Relaxed structures from a DFT study of an O vacancy in amorphous Ga-Zn oxide (Ga:Zn = 1:1)

They can include metastable forms and reference structures, such as a clean host or a free molecule. Learned potentials proposed many of the starting structures, and made any amorphous part.

A periodic cell (Ga36O89Zn36, charge +2), relaxed in r2SCAN:
161
Lattice="12.7133 0 0 0 12.7133 0 0 0 12.7133" pbc="T T T"
Zn 9.857 10.404 0.035
O 3.007 1.584 0.123
Ga 11.653 7.41 0.126
O 9.449 3.743 0.21
Ga 6.878 9.23 0.248
Zn 2.705 12.296 0.193
Ga 4.641 6.013 0.47
O 5.193 9.83 0.534
O 12.477 9.107 0.628
O 8.018 10.631 0.646
Ga 1.465 2.432 0.793
O 0.397 6.423 0.812
Zn 5.007 1.796 0.893
O 3.086 5.086 0.879
O 5.774 12.59 1.017
O 7.04 2.376 1.218
Ga 7.655 12.367 1.203
Zn 12.299 12.44 1.179
O 7.507 7.853 1.294
O 10.749 11.352 1.433
O 0.178 1.414 1.536
Ga 6.496 4.08 1.592
Zn 9.289 8.216 1.713
O 3.006 8.299 1.72
Zn 9.653 4.804 1.773
O 10.557 6.634 1.813
Zn 1.229 7.847 1.84
Ga 4.945 11.08 1.865
O 3.165 11.483 1.901
O 4.853 3.359 2.238
O 5.163 6.376 2.253
Ga 11.785 9.861 2.306
O 1.813 3.205 2.43
O 0.307 11.149 2.554
Ga 3.163 4.374 2.742
O 7.707 4.914 2.685
Zn 6.994 6.763 2.779
O 8.205 12.635 2.905
O 10.05 9.452 3.016
Ga 3.845 7.409 3.072
Zn 9.805 11.645 3.239
O 12.617 8.304 3.264
O 5.992 10.761 3.306
Ga 1.917 11.392 3.302
Zn 0.868 1.7 3.4
Ga 11.504 6.777 3.441
O 10.037 4.039 3.492
O 2.718 6.027 3.543
O 12.549 5.35 3.872
Ga 5.178 2.599 3.96
O 4.989 0.822 4.128
Zn 6.618 12.463 4.056
O 1.875 0.272 4.151
Ga 8.389 3.822 4.335
Ga 11.598 3.905 4.449
O 4.503 8.463 4.402
Zn 6.303 9.256 4.388
O 2.01 9.913 4.433
O 3.741 3.603 4.505
O 7.567 7.719 4.458
O 12.213 2.244 4.605
O 6.839 2.857 4.626
Zn 9.421 8.686 4.69
Zn 1.418 5.825 4.914
O 10.68 12.018 4.899
O 10.666 7.249 5.006
Zn 0.546 8.874 5.104
Zn 3.41 0.424 5.238
Zn 10.898 1.097 5.378
Ga 3.54 9.721 5.38
O 9.19 2.38 5.569
O 8.393 5.105 5.666
O 3.917 11.4 5.923
Ga 7.439 6.608 5.962
O 7.076 12.409 6.021
Zn 7.431 1.625 6.095
Ga 3.092 3.491 6.209
O 1.096 7.297 6.212
O 11.214 4.384 6.315
O 1.609 4.492 6.275
O 6.34 9.671 6.329
O 9.452 9.743 6.261
Zn 10.155 6.048 6.39
Zn 11.043 10.928 6.409
O 3.094 1.709 6.774
O 5.768 6.692 6.773
O 12.56 9.674 6.833
Zn 8.033 10.932 6.768
Zn 5.521 11.548 6.888
Ga 9.992 3.178 7.03
O 3.579 8.732 7.011
O 4.569 3.892 7.307
Ga 5.397 8.484 7.341
O 11.062 1.73 7.372
O 8.6 6.933 7.45
Zn 0.132 4.642 7.472
Ga 2.377 7.453 7.531
Ga 12.228 8.1 7.837
O 6.801 1.936 7.93
Zn 9.056 8.727 7.947
Ga 5.078 5.468 8.014
Zn 4.925 2.144 8.061
O 11.735 6.316 8.09
O 11.075 11.722 8.267
Zn 2.239 1.183 8.402
O 8.986 3.778 8.444
O 3.339 6.137 8.447
Zn 1.013 10.345 8.476
O 8.166 10.291 8.642
O 1.201 8.294 8.748
O 5.166 11.029 8.72
Zn 8.146 5.56 8.821
Ga 10.856 0.744 8.864
O 10.782 8.753 8.896
O 2.002 11.909 8.907
O 1.08 4.001 9.048
O 5.825 8.48 9.083
Ga 8.016 2.349 9.185
O 4.089 0.994 9.328
O 9.085 0.862 9.539
O 6.26 5.468 9.471
Ga 6.631 10.111 9.646
Ga 10.926 10.449 9.597
Ga 3.778 11.847 9.557
Ga 2.6 4.853 9.674
Ga 11.28 6.003 9.877
O 11.971 1.305 10.205
O 1.754 1.693 10.27
O 3.919 3.741 10.302
O 11.389 4.195 10.289
O 9.399 6.112 10.3
O 12.668 10.522 10.254
Ga 0.194 2.986 10.419
Zn 5.847 7.216 10.51
Zn 0.682 12.672 10.539
Zn 1.294 7.665 10.627
O 6.91 11.597 10.775
Ga 8.575 12.319 10.819
Ga 3.537 1.98 10.948
O 7.807 3.133 10.86
Zn 5.823 3.841 11.027
O 2.042 5.961 11.006
O 12.097 7.138 11.041
O 9.945 11.124 10.97
Zn 9.636 4.211 11.09
Zn 8.883 7.731 11.184
O 7.239 8.692 11.187
O 3.82 11.822 11.379
O 5.328 1.882 11.627
O 2.072 9.108 11.601
Zn 5.575 12.599 11.684
O 4.635 7.296 11.933
Ga 0.63 10.12 11.976
O 0.871 3.581 12.156
O 0.852 11.906 12.368
O 8.493 0.562 12.452
O 10.037 8.4 12.54
Ga 8.245 2.388 12.59
Ga 1.51 5.281 12.625
Zn 3.644 8.846 12.644
O 6.014 4.856 12.7

A periodic cell (Ga36O89Zn36, charge +2), relaxed in HSE06:
161
Lattice="12.7133 0 0 0 12.7133 0 0 0 12.7133" pbc="T T T"
O 6.014 4.849 0
Zn 9.857 10.412 0.034
O 2.999 1.587 0.119
Ga 11.664 7.413 0.12
O 9.457 3.722 0.214
Ga 6.882 9.221 0.246
Zn 2.711 12.299 0.193
Ga 4.642 6.001 0.477
O 5.199 9.823 0.527
O 12.479 9.112 0.623
O 8.014 10.63 0.626
Ga 1.462 2.433 0.795
O 0.404 6.428 0.802
Zn 5.008 1.793 0.89
O 3.089 5.079 0.884
O 5.775 12.581 1.012
O 7.038 2.375 1.205
Ga 7.652 12.356 1.196
Zn 12.312 12.438 1.177
O 7.514 7.866 1.312
O 10.756 11.352 1.434
O 0.17 1.421 1.53
Ga 6.5 4.07 1.597
Zn 9.304 8.204 1.707
O 3.008 8.282 1.729
Zn 9.665 4.782 1.781
O 10.567 6.619 1.804
Zn 1.224 7.86 1.83
Ga 4.945 11.07 1.854
O 3.169 11.473 1.899
O 4.862 3.353 2.245
O 5.166 6.375 2.252
Ga 11.785 9.861 2.3
O 1.825 3.194 2.428
O 0.312 11.139 2.543
Ga 3.171 4.361 2.743
O 7.71 4.903 2.683
Zn 6.999 6.751 2.776
O 8.2 12.621 2.892
O 10.059 9.449 3.008
Ga 3.845 7.392 3.075
Zn 9.815 11.661 3.237
O 12.615 8.302 3.26
O 5.985 10.751 3.296
Ga 1.916 11.386 3.297
Zn 0.858 1.7 3.396
Ga 11.509 6.776 3.429
O 10.031 4.028 3.508
O 2.736 6.005 3.55
O 12.54 5.35 3.878
Ga 5.185 2.599 3.965
Zn 6.609 12.452 4.049
O 1.874 0.268 4.132
O 4.991 0.829 4.133
Ga 8.386 3.822 4.348
O 4.483 8.457 4.401
Zn 6.279 9.248 4.391
O 2 9.919 4.438
O 3.752 3.598 4.508
Ga 11.592 3.91 4.459
O 7.556 7.718 4.462
O 12.211 2.256 4.607
O 6.844 2.853 4.627
Zn 9.42 8.682 4.68
Zn 1.424 5.811 4.91
O 10.695 12.027 4.899
O 10.65 7.236 4.98
Zn 0.553 8.86 5.11
Zn 3.4 0.427 5.228
Zn 10.903 1.105 5.386
Ga 3.527 9.716 5.378
O 9.188 2.386 5.586
O 8.373 5.114 5.664
O 3.91 11.395 5.899
Ga 7.429 6.619 5.966
O 7.072 12.408 6.014
Zn 7.432 1.622 6.104
Ga 3.101 3.493 6.207
O 1.123 7.29 6.2
O 9.451 9.75 6.247
O 11.207 4.388 6.324
O 1.613 4.479 6.274
O 6.326 9.67 6.331
Zn 10.137 6.043 6.362
Zn 11.045 10.928 6.409
O 3.098 1.716 6.77
O 5.768 6.707 6.789
O 12.557 9.661 6.843
Zn 8.022 10.925 6.758
Zn 5.507 11.545 6.867
Ga 9.996 3.178 7.038
O 3.574 8.737 7.01
O 4.567 3.906 7.311
O 11.059 1.732 7.381
O 8.6 6.937 7.443
Ga 5.386 8.494 7.351
Zn 0.143 4.655 7.471
Ga 2.377 7.457 7.53
O 6.806 1.941 7.942
Ga 12.225 8.111 7.871
Zn 9.065 8.737 7.932
Ga 5.072 5.478 8.02
Zn 4.931 2.159 8.065
O 11.75 6.328 8.104
O 11.077 11.729 8.274
Zn 2.236 1.191 8.397
O 8.988 3.776 8.445
O 3.332 6.138 8.447
Zn 1.016 10.349 8.481
O 8.147 10.285 8.627
O 1.207 8.296 8.748
O 5.161 11.065 8.71
Zn 8.151 5.565 8.824
Ga 10.857 0.748 8.87
O 10.777 8.77 8.902
O 2.002 11.918 8.904
O 1.08 4.011 9.057
O 5.784 8.517 9.098
Ga 8.024 2.351 9.19
O 4.078 1.012 9.325
O 9.089 0.865 9.545
O 6.26 5.488 9.462
Ga 6.615 10.135 9.622
Ga 10.933 10.46 9.601
Ga 3.774 11.869 9.551
Ga 2.601 4.856 9.679
Ga 11.284 5.997 9.882
O 11.977 1.311 10.199
O 1.752 1.705 10.27
O 3.918 3.745 10.306
O 11.395 4.198 10.3
O 9.407 6.106 10.306
O 12.67 10.519 10.257
Ga 0.197 2.994 10.424
Zn 5.845 7.235 10.513
Zn 0.69 12.686 10.543
Zn 1.301 7.661 10.629
O 6.911 11.601 10.762
Ga 8.574 12.318 10.818
Ga 3.531 1.985 10.948
O 7.81 3.124 10.864
Zn 5.819 3.833 11.046
O 2.04 5.955 11.011
O 12.097 7.137 11.039
O 9.937 11.123 10.963
Zn 9.642 4.211 11.102
Zn 8.892 7.723 11.203
O 7.24 8.665 11.195
O 3.817 11.837 11.367
O 5.317 1.88 11.626
O 2.069 9.104 11.612
Zn 5.574 12.596 11.682
O 4.627 7.274 11.938
Ga 0.637 10.122 11.975
O 0.871 3.584 12.164
O 8.487 0.557 12.449
O 0.858 11.904 12.362
O 10.05 8.4 12.547
Ga 8.249 2.38 12.59
Ga 1.517 5.279 12.63
Zn 3.648 8.823 12.652

A periodic cell (Ga36O89Zn36, charge +2), relaxed in r2SCAN:
161
Lattice="12.7133 0 0 0 12.7133 0 0 0 12.7133" pbc="T T T"
O 3.321 1.641 0.118
Zn 2.564 12.28 0.114
O 9.531 3.567 0.314
Ga 4.449 6.035 0.287
Ga 6.932 9.221 0.377
O 5.222 9.983 0.396
O 8.035 10.694 0.424
O 12.508 9.124 0.746
O 2.967 5.05 0.808
Ga 1.659 2.383 0.866
O 6.835 2.462 0.867
O 0.41 6.543 0.852
O 5.804 12.524 0.85
Ga 7.726 12.427 0.981
Zn 4.996 1.599 1.237
Zn 12.385 12.267 1.183
Ga 6.386 4.164 1.38
O 10.749 11.337 1.404
O 0.801 0.961 1.593
O 3.006 8.33 1.642
Zn 9.565 4.855 1.759
Zn 1.191 7.986 1.837
Zn 9.304 8.226 1.837
O 7.397 8.348 1.922
Ga 4.933 11.137 1.887
O 3.141 11.533 1.885
O 5.121 6.394 2.02
O 10.37 6.603 2.078
O 4.839 3.495 2.178
Ga 11.764 9.818 2.349
O 2.029 3.007 2.578
O 7.606 4.882 2.59
Ga 3.182 4.415 2.706
O 8.258 12.7 2.68
Zn 6.913 6.717 2.804
O 0.188 11.147 2.862
Ga 3.816 7.36 2.95
O 10.06 9.522 3.132
Zn 9.785 11.637 3.211
O 12.626 8.286 3.344
Ga 1.93 11.224 3.305
O 5.003 0.941 3.381
O 9.973 3.917 3.423
O 5.922 10.835 3.353
Zn 0.964 1.534 3.505
O 2.662 6.029 3.496
Ga 11.546 6.739 3.501
O 12.57 5.241 3.749
Zn 6.722 12.603 3.83
Ga 5.206 2.725 3.874
Zn 6.491 9.167 4.139
Ga 8.322 3.77 4.201
O 4.719 8.29 4.183
O 2.278 9.679 4.279
O 6.903 2.636 4.435
Ga 11.55 3.867 4.364
O 1.865 0.009 4.473
O 12.182 2.181 4.495
O 3.971 3.872 4.535
O 7.668 7.601 4.511
Zn 3.767 0.403 4.768
Zn 9.539 8.511 4.753
Zn 1.422 5.553 4.894
O 10.788 7.113 5.142
Zn 0.695 8.86 5.116
O 10.251 12.159 5.061
Ga 3.874 9.55 5.248
Zn 10.789 1.233 5.457
O 9.181 2.443 5.637
O 8.264 4.907 5.704
O 3.852 11.369 5.711
O 7.12 12.456 5.769
O 1.528 3.986 6.045
Ga 7.521 6.554 6.027
Zn 7.442 1.649 6.105
Ga 3.211 3.321 6.122
O 0.928 7.079 6.138
O 5.909 9.617 6.085
O 11.275 4.458 6.22
O 9.694 9.763 6.154
Zn 11.321 10.933 6.204
O 3.843 1.593 6.295
Zn 1.963 11.761 6.331
Zn 8.624 11.373 6.41
O 0.445 10.355 6.456
Zn 5.602 11.545 6.574
Ga 9.584 3.873 6.737
Zn 11.646 6.375 6.674
O 5.715 6.608 6.751
O 3.503 8.549 6.878
Zn 0.077 3.301 7.128
O 11.32 2.001 7.287
Ga 5.352 8.382 7.306
O 8.355 7.123 7.529
Ga 2.175 7.403 7.46
O 4.221 3.87 7.606
O 6.766 2.108 7.825
Zn 9.074 8.862 7.799
Zn 4.869 1.995 7.963
Ga 4.882 5.493 7.98
O 10.797 11.832 7.97
O 8.108 10.544 8.193
O 2.156 11.812 8.326
O 8.928 3.996 8.43
Zn 1.089 10.218 8.419
O 5.136 11.442 8.441
O 3.133 6.143 8.491
Ga 10.777 0.864 8.584
O 11.685 6.224 8.658
Zn 7.953 5.751 8.842
O 1.2 8.267 8.784
O 10.754 8.975 8.832
O 1.12 3.558 8.866
O 5.809 8.746 9.042
Ga 7.989 2.521 9.097
Ga 6.563 10.482 9.124
Ga 12.129 7.872 9.332
Ga 3.67 12.123 9.332
O 9.039 0.988 9.364
O 6.03 5.636 9.445
Ga 10.925 10.701 9.414
O 4.119 1.204 9.535
Ga 2.431 4.675 9.547
O 11.957 0.986 9.942
O 12.706 10.694 10.014
Ga 0.138 2.605 10.128
Ga 10.803 5.332 10.092
O 9.143 6.1 10.247
O 11.307 3.582 10.38
Zn 5.759 7.428 10.497
O 3.761 3.786 10.553
O 6.92 11.534 10.61
Zn 0.592 12.522 10.602
O 7.316 2.987 10.742
Zn 2.158 7.549 10.672
Ga 8.549 12.413 10.652
Zn 5.731 4.165 10.793
O 9.926 11.217 10.848
O 1.492 1.591 10.95
Ga 3.276 2.023 10.935
O 1.637 5.736 10.864
O 12.433 8.182 11.099
O 3.639 11.842 11.193
O 2.235 9.258 11.432
Zn 8.887 7.456 11.45
O 7.146 8.183 11.612
O 4.185 7.253 11.653
Ga 0.526 9.829 11.762
Zn 5.428 11.678 11.779
O 11.24 5.782 11.861
O 8.473 0.667 12.257
Ga 8.19 2.518 12.341
Zn 11.307 3.862 12.376
O 0.778 11.62 12.358
O 5.925 5.02 12.531
Ga 1.326 5.28 12.649
Zn 9.911 10.412 12.625
O 0.551 3.586 12.668
Ga 11.691 7.394 12.664
O 10.007 8.4 12.676
Zn 3.638 8.963 12.652

A periodic cell (Ga36O89Zn36, charge +2), relaxed in HSE06:
161
Lattice="12.7133 0 0 0 12.7133 0 0 0 12.7133" pbc="T T T"
O 3.306 1.634 0.11
Zn 2.588 12.263 0.093
O 9.535 3.561 0.315
Ga 4.453 6.032 0.298
Ga 6.937 9.216 0.375
O 5.229 9.979 0.397
O 8.028 10.694 0.417
O 12.511 9.13 0.738
O 2.971 5.056 0.815
O 0.411 6.548 0.841
O 5.805 12.521 0.846
Ga 1.647 2.38 0.866
O 6.832 2.463 0.853
Ga 7.725 12.425 0.974
Zn 4.991 1.596 1.232
Zn 12.392 12.261 1.179
Ga 6.387 4.155 1.378
O 10.754 11.329 1.406
O 0.732 1.006 1.595
O 3.003 8.315 1.659
Zn 9.559 4.837 1.776
Zn 1.184 7.987 1.835
Zn 9.318 8.217 1.833
O 7.412 8.321 1.894
Ga 4.938 11.135 1.88
O 3.148 11.528 1.881
O 5.12 6.391 2.027
O 10.356 6.587 2.105
O 4.846 3.487 2.176
Ga 11.766 9.817 2.342
O 2.042 2.997 2.569
O 7.598 4.87 2.591
Ga 3.188 4.403 2.704
O 8.257 12.692 2.669
Zn 6.915 6.713 2.801
O 0.202 11.135 2.842
Ga 3.813 7.343 2.958
O 10.071 9.515 3.127
Zn 9.795 11.647 3.208
O 12.621 8.285 3.341
O 5.931 10.825 3.335
Ga 1.934 11.225 3.3
O 5.006 0.94 3.382
O 9.96 3.9 3.439
Zn 0.944 1.542 3.5
O 2.673 6.008 3.503
Ga 11.541 6.743 3.506
O 12.553 5.243 3.767
Zn 6.723 12.591 3.822
Ga 5.212 2.718 3.869
Ga 8.309 3.771 4.207
O 4.697 8.29 4.188
Zn 6.466 9.163 4.156
O 2.271 9.69 4.287
O 6.9 2.639 4.443
Ga 11.534 3.871 4.376
O 1.862 0.01 4.457
O 12.177 2.196 4.503
O 3.977 3.857 4.524
O 7.658 7.607 4.512
Zn 3.757 0.411 4.766
Zn 9.547 8.512 4.753
Zn 1.42 5.543 4.893
O 10.798 7.12 5.149
Zn 0.695 8.857 5.117
O 10.256 12.165 5.06
Ga 3.861 9.547 5.254
Zn 10.786 1.243 5.464
O 9.174 2.45 5.662
O 8.248 4.921 5.696
O 3.848 11.367 5.696
O 7.114 12.452 5.761
O 1.543 3.979 6.047
Ga 7.507 6.566 6.027
Zn 7.436 1.644 6.11
Ga 3.227 3.325 6.117
O 0.938 7.074 6.143
O 5.888 9.613 6.088
O 11.259 4.451 6.232
O 9.691 9.766 6.151
Zn 11.311 10.943 6.218
O 3.843 1.598 6.29
Zn 1.958 11.757 6.321
Zn 8.613 11.366 6.409
O 0.439 10.358 6.457
Zn 5.592 11.541 6.568
Ga 9.555 3.901 6.729
Zn 11.661 6.363 6.672
O 5.709 6.618 6.761
O 3.496 8.544 6.881
Zn 0.09 3.279 7.115
O 11.366 1.958 7.286
Ga 5.338 8.387 7.313
O 8.341 7.128 7.525
Ga 2.174 7.398 7.466
O 4.254 3.877 7.578
O 6.767 2.08 7.839
Zn 9.082 8.863 7.796
Zn 4.866 2 7.964
Ga 4.883 5.497 7.984
O 10.801 11.83 7.991
O 8.096 10.534 8.181
O 2.17 11.807 8.316
O 8.906 3.992 8.418
Zn 1.085 10.229 8.418
O 5.144 11.457 8.439
O 3.128 6.13 8.486
Ga 10.783 0.861 8.59
O 11.693 6.24 8.664
Zn 7.96 5.756 8.847
O 1.206 8.271 8.784
O 10.759 8.981 8.842
O 1.12 3.569 8.873
O 5.792 8.761 9.042
Ga 7.987 2.515 9.097
Ga 6.561 10.489 9.117
Ga 12.136 7.885 9.33
Ga 3.674 12.128 9.324
O 9.046 0.991 9.366
O 6.028 5.644 9.444
Ga 10.927 10.701 9.428
O 4.103 1.207 9.532
Ga 2.425 4.681 9.561
O 11.942 1.001 9.96
O 12.707 10.698 10.023
Ga 0.135 2.612 10.12
Ga 10.819 5.349 10.096
O 9.161 6.111 10.237
O 11.32 3.602 10.377
O 3.761 3.781 10.54
Zn 5.757 7.441 10.5
O 6.929 11.538 10.598
Zn 0.569 12.536 10.619
O 7.325 2.989 10.742
Zn 2.149 7.562 10.674
Ga 8.553 12.418 10.652
Zn 5.738 4.174 10.795
O 1.485 1.604 10.94
Ga 3.265 2.025 10.928
O 1.654 5.743 10.879
O 9.924 11.22 10.85
O 12.45 8.19 11.092
O 3.658 11.838 11.178
Zn 8.889 7.456 11.453
O 2.242 9.259 11.454
O 7.152 8.188 11.606
O 4.195 7.251 11.67
Ga 0.54 9.836 11.766
Zn 5.443 11.667 11.776
O 11.241 5.792 11.861
O 8.47 0.668 12.254
Ga 8.194 2.518 12.339
Zn 11.309 3.867 12.368
O 0.79 11.626 12.357
O 5.92 5.016 12.54
Ga 11.706 7.402 12.647
Zn 9.904 10.411 12.629
O 0.559 3.596 12.672
Ga 1.334 5.28 12.658
O 10.022 8.395 12.675
Zn 3.645 8.943 12.674

A periodic cell (Ga36O89Zn36, charge +2), relaxed in r2SCAN:
161
Lattice="12.7133 0 0 0 12.7133 0 0 0 12.7133" pbc="T T T"
O 2.909 1.496 0.054
Zn 3.689 8.977 0.102
O 0.149 8.851 0.162
Ga 6.989 9.32 0.22
Zn 2.787 12.161 0.164
O 9.771 3.892 0.324
O 12.511 5.845 0.415
Ga 4.497 6.05 0.369
O 5.291 9.897 0.597
O 8.142 10.689 0.594
Ga 1.412 2.291 0.794
O 2.988 5.053 0.841
Zn 4.69 1.793 0.855
O 5.833 0.111 1.043
Zn 12.386 12.209 0.97
O 7.396 2.585 1.067
O 7.54 7.897 1.239
Ga 7.629 0.71 1.273
Ga 6.418 4.087 1.448
O 0.157 1.217 1.492
O 10.762 11.338 1.456
O 2.698 8.273 1.637
Zn 9.371 8.189 1.655
Zn 9.501 4.927 1.909
Ga 5.151 11.228 1.876
O 3.314 11.48 1.928
Zn 0.949 8.924 2.009
O 5.011 6.559 2.085
O 10.367 6.623 2.065
O 4.872 3.272 2.158
O 0.435 10.86 2.34
O 1.806 3.092 2.408
Zn 8.498 11 2.483
O 7.475 4.996 2.645
Ga 3.115 4.315 2.724
Zn 6.829 6.908 2.697
O 8.194 0.151 2.895
Ga 3.613 7.425 2.983
O 9.648 9.555 3.081
Ga 11.351 10.539 3.065
O 6.364 10.762 3.204
Ga 1.942 11.383 3.253
Zn 0.745 1.644 3.378
O 12.289 8.566 3.425
O 9.754 3.879 3.529
Ga 11.413 6.891 3.547
O 2.721 5.917 3.56
O 12.39 5.345 3.8
Ga 5.187 2.489 3.901
O 4.915 0.715 3.964
O 1.804 0.244 4.106
Zn 6.649 12.544 4.115
Ga 8.062 3.99 4.211
O 4.408 8.518 4.237
O 1.952 9.86 4.326
O 11.95 2.183 4.386
O 3.805 3.542 4.447
Ga 11.392 3.901 4.357
O 7.439 7.683 4.448
Zn 6.207 9.256 4.404
O 6.915 2.577 4.483
O 11.114 11.682 4.54
Zn 10.649 0.812 4.721
Zn 1.301 5.675 4.849
Zn 9.253 8.663 4.761
O 10.438 7.19 5.063
Zn 3.376 0.364 5.168
Zn 0.454 8.885 5.228
Ga 3.427 9.645 5.349
O 7.942 4.904 5.739
O 3.914 11.335 5.79
O 9.393 1.783 5.875
Ga 7.381 6.584 5.962
O 1.251 7.239 5.967
O 7.02 12.387 6.038
Ga 3.087 3.421 6.134
O 1.481 4.21 6.111
Zn 7.499 1.581 6.176
O 11.107 4.365 6.176
O 6.297 9.652 6.329
O 9.481 9.839 6.255
Zn 11.166 10.903 6.351
Zn 10.38 6.173 6.641
O 3.165 1.636 6.694
O 5.696 6.745 6.799
O 0.004 9.864 6.804
Zn 8.014 10.94 6.812
Zn 5.457 11.495 6.851
Ga 10.074 3.058 6.982
O 3.506 8.736 7.01
Zn 0.035 3.926 7.341
O 4.457 3.917 7.313
O 8.574 6.922 7.388
Ga 2.248 7.424 7.441
Ga 5.333 8.513 7.387
O 11.525 2.268 7.832
O 6.846 2.053 7.931
Zn 9.112 8.703 7.883
Zn 4.977 2.19 8.046
Ga 4.999 5.505 7.994
O 11.553 6.147 8.222
O 11.016 11.894 8.154
Zn 2.34 1.064 8.318
O 9.073 3.839 8.329
Zn 1.075 10.308 8.282
O 3.26 6.174 8.481
O 8.192 10.245 8.636
O 5.259 11.081 8.716
Zn 8.069 5.526 8.793
Ga 10.95 0.883 8.882
O 1.268 8.171 8.855
O 2.12 11.831 8.888
O 1.041 3.894 9.005
Ga 12.174 7.744 9.006
O 10.709 8.869 9.004
O 5.713 8.558 9.141
Ga 8.109 2.483 9.162
O 4.165 0.989 9.286
O 9.169 0.989 9.527
O 6.165 5.499 9.451
Ga 10.932 10.621 9.492
Ga 2.519 4.784 9.593
Ga 3.865 11.822 9.588
Ga 6.688 10.145 9.671
Ga 10.892 5.505 9.875
O 0.014 10.49 10.054
O 1.798 1.612 10.174
O 9.201 6.142 10.23
O 12.027 1.109 10.348
Ga 0.214 2.786 10.311
O 3.856 3.726 10.272
Zn 0.787 12.544 10.441
Zn 5.902 7.248 10.517
Zn 2.559 7.649 10.549
O 11.387 3.905 10.554
O 11.907 6.932 10.677
O 7.664 3.231 10.769
O 7.037 11.689 10.764
Ga 3.547 1.939 10.872
Zn 5.779 3.876 10.938
Ga 8.69 12.458 10.871
O 1.959 5.902 10.951
O 10.062 11.255 10.966
Zn 8.964 7.783 11.095
O 7.252 8.721 11.163
O 2.552 9.378 11.283
O 3.99 11.936 11.394
Ga 0.871 9.983 11.635
Zn 5.739 0.023 11.652
O 5.27 1.957 11.685
O 4.395 7.303 11.757
O 0.759 3.457 12.187
O 0.99 11.739 12.25
Ga 8.563 2.761 12.292
O 8.636 0.862 12.386
Ga 11.794 7.432 12.45
Zn 11.528 4.221 12.488
O 10.156 8.372 12.492
O 5.893 4.916 12.627
Ga 1.445 5.233 12.567
Zn 10.002 10.394 12.701
